Relaxed structures: AcOH

Films of AcOH with (10-10) faces were cut to different thicknesses. Each has the bulk's composition, and bare surfaces. Indices refer to the conventional cell of the ordered crystal (R-3m). The in-plane lattice was held at the bulk's, and all atoms relaxed.

The (10-10) surface of AcOH (R-3m), 3.6 Å film, relaxed in PBEsol:
18
Lattice="4.163 0 0 0 20.6211 0 0 0 15.4035" pbc="T T F"
H 2.082 13.355 6.407
O 2.082 4.227 6.571
O 0 16.774 6.729
H 2.082 19.92 6.692
Ac 2.082 1.943 6.782
H 0 0.782 6.962
O 2.082 9.656 6.95
Ac 2.082 15.791 7.233
Ac 0 8.642 7.566
Ac 0 18.853 7.837
Ac 2.082 11.704 8.17
H 0 6.092 8.442
O 2.082 17.839 8.453
Ac 2.082 4.931 8.622
H 2.082 7.575 8.711
O 0 10.721 8.674
O 2.082 2.647 8.833
H 2.082 14.14 8.997

The (10-10) surface of AcOH (R-3m), 4.8 Å film, relaxed in PBEsol:
24
Lattice="4.163 0 0 0 20.6211 0 0 0 16.6053" pbc="T T F"
Ac 2.082 11.729 6.449
H 2.082 19.725 6.483
O 2.082 3.798 6.594
H 2.082 14.154 6.565
Ac 2.082 1.682 6.778
O 2.082 9.524 6.926
O 0 11.621 7.512
H 0 6.263 7.723
O 0 16.404 7.743
H 0 1.126 7.782
Ac 0 8.719 8.049
Ac 0 18.731 8.082
Ac 2.082 15.637 8.524
Ac 2.082 5.029 8.556
H 2.082 12.621 8.824
H 2.082 7.484 8.883
O 2.082 17.965 8.863
O 2.082 2.127 9.093
O 0 4.223 9.679
Ac 0 12.065 9.828
O 0 9.949 10.011
H 0 20.215 10.04
H 0 14.643 10.123
Ac 0 2.019 10.157

The (10-10) surface of AcOH (R-3m), 6.0 Å film, relaxed in PBEsol:
30
Lattice="4.163 0 0 0 20.6211 0 0 0 17.807" pbc="T T F"
H 2.082 13.92 5.862
H 2.082 20.411 6.019
Ac 2.082 11.606 6.67
O 2.082 9.238 6.757
O 0 16.782 7.102
Ac 0 19.033 7.175
Ac 2.082 2.285 7.257
O 2.082 4.379 7.701
O 0 11.117 7.703
Ac 0 8.526 7.819
Ac 2.082 15.603 7.827
H 0 1.231 7.911
O 2.082 18.671 8.308
H 0 14.102 8.383
H 2.082 12.802 8.693
H 2.082 7.819 9.114
H 0 6.519 9.424
O 2.082 1.951 9.499
H 0 19.39 9.896
Ac 2.082 5.018 9.98
Ac 0 12.096 9.988
O 0 9.504 10.104
O 2.082 16.242 10.106
Ac 0 1.588 10.632
Ac 2.082 18.336 10.55
O 0 3.839 10.705
Ac 2.082 9.015 11.137
O 2.082 11.383 11.05
H 2.082 0.21 11.788
H 2.082 6.701 11.945

The (10-10) surface of AcOH (R-3m), 7.2 Å film, relaxed in PBEsol:
36
Lattice="4.163 0 0 0 20.6211 0 0 0 19.0088" pbc="T T F"
H 2.082 19.729 6.3
H 2.082 14.239 6.464
O 2.082 3.887 6.573
Ac 2.082 1.761 6.826
O 2.082 9.498 6.858
Ac 2.082 11.846 6.931
H 0 0.891 7.611
Ac 0 18.772 7.708
H 0 6.248 7.771
Ac 0 8.721 7.809
O 0 16.479 7.771
O 0 11.375 7.909
Ac 2.082 4.975 8.594
Ac 2.082 15.617 8.555
O 2.082 18.237 8.848
O 2.082 2.4 9.024
H 2.082 7.612 9.079
H 2.082 12.959 9.073
H 0 14.536 9.936
H 0 19.883 9.929
O 0 4.474 9.985
O 0 9.257 10.161
Ac 0 1.899 10.414
Ac 0 11.878 10.454
O 2.082 16.12 11.1
H 2.082 0.625 11.238
O 2.082 11.015 11.238
Ac 2.082 18.774 11.2
Ac 2.082 8.722 11.3
H 2.082 5.982 11.397
Ac 0 15.649 12.077
Ac 0 5.113 12.182
O 0 17.997 12.151
O 0 2.987 12.436
H 0 13.256 12.545
H 0 7.766 12.708
